Relaxed structures: Pnma GeSe(100) on I-42m Cu2CdGeTe4(110)

6 cells of GeSe(100) on 2 of Cu2CdGeTe4(110), with [010] along [1-11]; the film is strained by +4.0% and −3.8% in the plane and +0.0% along its normal. The learned potential PET-MAD placed the film on the substrate, for up to three pairs of terminations. DFT then relaxed up to 6 Å on each side of the interface, with the rest of the substrate held and the rest of the film rigid, and the same atoms of each slab alone.

The interface (12 Cd, 24 Cu, 72 Ge, 60 Se and 48 Te atoms), relaxed in r2SCAN+rVV10:
216
Lattice="7.3862 0 0 2.8641 14.0633 0 0 0 67.2" pbc="T T F"
Te 6.554 1.074 7.113
Te 4.293 8.106 7.113
Cu 4.335 0.611 7.915
Cu 2.074 7.643 7.915
Te 5.493 4.441 9.071
Te 3.232 11.473 9.071
Ge 7.362 -0.001 9.274
Ge 5.101 7.031 9.274
Te 2.536 0.737 9.538
Te 7.661 7.768 9.538
Cd 3.1 3.441 9.952
Cd 8.225 10.473 9.952
Te 6.14 0.991 11.41
Cu 6.117 3.588 11.416
Te 3.879 8.023 11.41
Cu 3.856 10.62 11.416
Cu 1.556 7.014 11.63
Cu 6.681 14.046 11.63
Te 1.21 4.488 11.7
Te 6.335 11.52 11.7
Cd 0 0 13.731
Te 2.683 0.89 13.731
Ge 2.563 3.516 13.731
Te 5.099 4.205 13.731
Cd 5.125 7.032 13.731
Te 7.808 7.922 13.731
Ge 7.688 10.547 13.731
Te 2.838 11.237 13.731
Te 1.234 4.484 15.782
Te 6.359 11.516 15.782
Cu 3.693 0 15.906
Cu 6.256 3.516 15.906
Cu 1.432 7.032 15.906
Cu 3.995 10.547 15.906
Te 6.058 0.968 16.03
Te 3.797 8 16.03
Ge 0 0 18.081
Te 2.537 0.689 18.081
Cd 2.563 3.516 18.081
Te 5.245 4.406 18.081
Ge 5.125 7.032 18.081
Te 7.662 7.721 18.081
Cd 7.688 10.547 18.081
Te 2.984 11.437 18.081
Te 6.058 0.968 20.133
Te 3.797 8 20.133
Cu 3.693 0 20.257
Cu 6.256 3.516 20.257
Cu 1.432 7.032 20.257
Cu 3.995 10.547 20.257
Te 1.234 4.484 20.381
Te 6.359 11.516 20.381
Cd 0 0 22.432
Te 2.683 0.89 22.432
Ge 2.563 3.516 22.432
Te 5.099 4.205 22.432
Cd 5.125 7.032 22.432
Te 7.808 7.922 22.432
Ge 7.688 10.547 22.432
Te 2.838 11.237 22.432
Te 1.234 4.484 24.483
Te 6.359 11.516 24.483
Cu 3.693 0 24.607
Cu 6.256 3.516 24.607
Cu 1.432 7.032 24.607
Cu 3.995 10.547 24.607
Te 6.058 0.968 24.731
Te 3.797 8 24.731
Ge 0 0 26.783
Te 2.537 0.689 26.783
Cd 2.563 3.516 26.783
Te 5.245 4.406 26.783
Ge 5.125 7.032 26.783
Te 7.662 7.721 26.783
Cd 7.688 10.547 26.783
Te 2.984 11.437 26.783
Te 3.771 8.043 28.832
Te 6.059 0.95 28.855
Cu 6.258 3.515 28.962
Te 1.202 4.561 28.952
Cu 4.014 10.629 29.049
Te 6.413 11.539 28.991
Cu 3.6 0.047 29.052
Cu 8.71 7.14 29.084
Cd 5.561 6.904 30.637
Cd 3.358 13.785 30.575
Ge 2.445 3.433 30.938
Ge 7.779 10.606 31.026
Te 5.004 4.202 31.097
Te 2.875 0.856 31.399
Te 7.963 7.997 31.411
Te 3.005 11.163 31.408
Te 1.241 4.766 32.791
Te 6.572 12.032 32.782
Cu 6.381 3.679 33.108
Cu 4.333 11.416 33.779
Ge 2.066 3.651 35.345
Ge 1.806 8.205 35.343
Ge 5.632 8.22 35.347
Ge 8.877 13.042 35.259
Ge 5.788 3.822 35.398
Ge 4.978 13.201 35.365
Se 4.086 0.677 35.496
Se 0.341 0.893 35.531
Se 3.715 9.913 35.528
Se 3.894 5.433 35.6
Se 7.407 9.988 35.63
Se 7.629 5.412 35.868
Se 5.813 3.051 37.791
Se 5.306 12.423 37.768
Se 9.034 12.419 37.769
Se 1.986 7.74 37.858
Se 5.632 7.725 37.859
Se 2.197 2.992 37.998
Ge 3.518 10.709 38.044
Ge 4.026 1.265 38.056
Ge 0.33 1.357 38.072
Ge 3.82 5.968 38.102
Ge 7.228 10.702 38.078
Ge 7.529 6.066 38.323
Ge 2.24 0.167 40.855
Ge 5.933 0.167 40.855
Ge 1.964 4.854 40.855
Ge 5.657 4.854 40.855
Ge 5.38 9.542 40.855
Ge 9.074 9.542 40.855
Se 3.846 3.149 41.147
Se 7.539 3.149 41.147
Se 3.57 7.837 41.147
Se 7.263 7.837 41.147
Se 3.293 12.524 41.147
Se 6.986 12.524 41.147
Se 2.138 0.808 43.351
Se 5.831 0.808 43.351
Se 1.862 5.496 43.351
Se 5.555 5.496 43.351
Se 5.278 10.184 43.351
Se 8.972 10.184 43.351
Ge 3.951 2.516 43.642
Ge 7.644 2.516 43.642
Ge 3.675 7.204 43.642
Ge 7.368 7.204 43.642
Ge 3.399 11.892 43.642
Ge 7.092 11.892 43.642
Ge 2.011 3.662 46.302
Ge 5.704 3.662 46.302
Ge 1.734 8.35 46.302
Ge 5.428 8.35 46.302
Ge 5.151 13.037 46.302
Ge 8.844 13.037 46.302
Se 0.406 0.679 46.597
Se 4.099 0.679 46.597
Se 3.823 5.367 46.597
Se 7.516 5.367 46.597
Se 3.547 10.055 46.597
Se 7.24 10.055 46.597
Se 2.114 3.024 48.794
Se 5.807 3.024 48.794
Se 1.838 7.712 48.794
Se 5.531 7.712 48.794
Se 5.255 12.399 48.794
Se 8.948 12.399 48.794
Ge 0.3 1.316 49.089
Ge 3.993 1.316 49.089
Ge 3.717 6.004 49.089
Ge 7.41 6.004 49.089
Ge 3.441 10.692 49.089
Ge 7.134 10.692 49.089
Ge 2.24 0.167 51.758
Ge 5.933 0.167 51.758
Ge 1.964 4.854 51.758
Ge 5.657 4.854 51.758
Ge 5.38 9.542 51.758
Ge 9.074 9.542 51.758
Se 3.846 3.149 52.05
Se 7.539 3.149 52.05
Se 3.57 7.837 52.05
Se 7.263 7.837 52.05
Se 3.293 12.524 52.05
Se 6.986 12.524 52.05
Se 2.138 0.808 54.254
Se 5.831 0.808 54.254
Se 1.862 5.496 54.254
Se 5.555 5.496 54.254
Se 5.278 10.184 54.254
Se 8.972 10.184 54.254
Ge 3.951 2.516 54.545
Ge 7.644 2.516 54.545
Ge 3.675 7.204 54.545
Ge 7.368 7.204 54.545
Ge 3.399 11.892 54.545
Ge 7.092 11.892 54.545
Ge 2.073 3.651 57.329
Ge 5.766 3.651 57.329
Ge 1.796 8.339 57.329
Ge 5.489 8.339 57.329
Ge 5.213 13.027 57.329
Ge 8.906 13.027 57.329
Se 0.468 0.688 57.578
Se 4.161 0.688 57.578
Se 3.885 5.376 57.578
Se 7.578 5.376 57.578
Se 3.608 10.064 57.578
Se 7.301 10.064 57.578
Se 2.182 3.011 59.8
Se 5.875 3.011 59.8
Se 1.905 7.699 59.8
Se 5.598 7.699 59.8
Se 5.322 12.386 59.8
Se 9.015 12.386 59.8
Ge 0.359 1.291 60.048
Ge 4.052 1.291 60.048
Ge 3.775 5.978 60.048
Ge 7.468 5.978 60.048
Ge 3.499 10.666 60.048
Ge 7.192 10.666 60.048

The strained slab of Pnma GeSe(100) alone (60 Ge and 60 Se atoms), relaxed in r2SCAN+rVV10:
120
Lattice="7.3862 0 0 2.8641 14.0633 0 0 0 38.4" pbc="T T F"
Ge 2.126 3.673 6.88
Ge 5.819 3.673 6.88
Ge 1.851 8.36 6.88
Ge 5.543 8.36 6.879
Ge 5.266 13.048 6.879
Ge 8.959 13.048 6.88
Se 0.536 0.708 7.106
Se 4.229 0.708 7.105
Se 3.954 5.395 7.105
Se 7.646 5.396 7.106
Se 3.678 10.083 7.106
Se 7.371 10.082 7.106
Se 2.241 3.064 9.346
Se 5.934 3.064 9.346
Se 1.965 7.752 9.347
Se 5.658 7.752 9.345
Se 5.381 12.439 9.346
Se 9.074 12.439 9.346
Ge 0.422 1.334 9.587
Ge 4.115 1.335 9.587
Ge 3.839 6.022 9.587
Ge 7.532 6.022 9.587
Ge 3.562 10.709 9.587
Ge 7.256 10.709 9.587
Ge 2.304 0.2 12.355
Ge 5.997 0.2 12.355
Ge 2.027 4.887 12.355
Ge 5.721 4.887 12.355
Ge 5.444 9.575 12.355
Ge 9.137 9.575 12.355
Se 3.91 3.182 12.647
Se 7.603 3.182 12.647
Se 3.633 7.869 12.647
Se 7.326 7.869 12.647
Se 3.357 12.557 12.647
Se 7.05 12.557 12.647
Se 2.202 0.841 14.851
Se 5.895 0.841 14.851
Se 1.925 5.529 14.851
Se 5.618 5.529 14.851
Se 5.342 10.216 14.851
Se 9.035 10.216 14.851
Ge 4.015 2.549 15.143
Ge 7.708 2.549 15.143
Ge 3.739 7.237 15.143
Ge 7.432 7.237 15.143
Ge 3.462 11.925 15.143
Ge 7.155 11.925 15.143
Ge 2.074 3.695 17.802
Ge 5.768 3.695 17.802
Ge 1.798 8.383 17.802
Ge 5.491 8.383 17.802
Ge 5.215 13.07 17.802
Ge 8.908 13.07 17.802
Se 0.47 0.712 18.097
Se 4.163 0.712 18.097
Se 3.887 5.4 18.097
Se 7.58 5.4 18.097
Se 3.61 10.088 18.097
Se 7.303 10.088 18.097
Se 2.178 3.057 20.294
Se 5.871 3.057 20.294
Se 1.901 7.745 20.294
Se 5.595 7.745 20.294
Se 5.318 12.432 20.294
Se 9.011 12.432 20.294
Ge 0.364 1.349 20.589
Ge 4.057 1.349 20.589
Ge 3.78 6.037 20.589
Ge 7.474 6.037 20.589
Ge 3.504 10.725 20.589
Ge 7.197 10.725 20.589
Ge 2.304 0.2 23.258
Ge 5.997 0.2 23.258
Ge 2.027 4.887 23.258
Ge 5.721 4.887 23.258
Ge 5.444 9.575 23.258
Ge 9.137 9.575 23.258
Se 3.91 3.182 23.55
Se 7.603 3.182 23.55
Se 3.633 7.869 23.55
Se 7.326 7.869 23.55
Se 3.357 12.557 23.55
Se 7.05 12.557 23.55
Se 2.202 0.841 25.755
Se 5.895 0.841 25.755
Se 1.925 5.529 25.755
Se 5.618 5.529 25.755
Se 5.342 10.216 25.755
Se 9.035 10.216 25.755
Ge 4.015 2.549 26.045
Ge 7.708 2.549 26.045
Ge 3.739 7.237 26.045
Ge 7.432 7.237 26.045
Ge 3.462 11.925 26.045
Ge 7.155 11.925 26.045
Ge 2.136 3.684 28.829
Ge 5.829 3.684 28.829
Ge 1.86 8.372 28.829
Ge 5.553 8.372 28.829
Ge 5.277 13.059 28.829
Ge 8.97 13.059 28.829
Se 0.532 0.721 29.078
Se 4.225 0.721 29.078
Se 3.948 5.409 29.078
Se 7.641 5.409 29.078
Se 3.672 10.097 29.078
Se 7.365 10.097 29.078
Se 2.245 3.044 31.301
Se 5.938 3.044 31.301
Se 1.969 7.732 31.301
Se 5.662 7.732 31.301
Se 5.386 12.419 31.301
Se 9.079 12.419 31.301
Ge 0.422 1.324 31.548
Ge 4.115 1.324 31.548
Ge 3.839 6.011 31.548
Ge 7.532 6.011 31.548
Ge 3.563 10.699 31.548
Ge 7.256 10.699 31.548
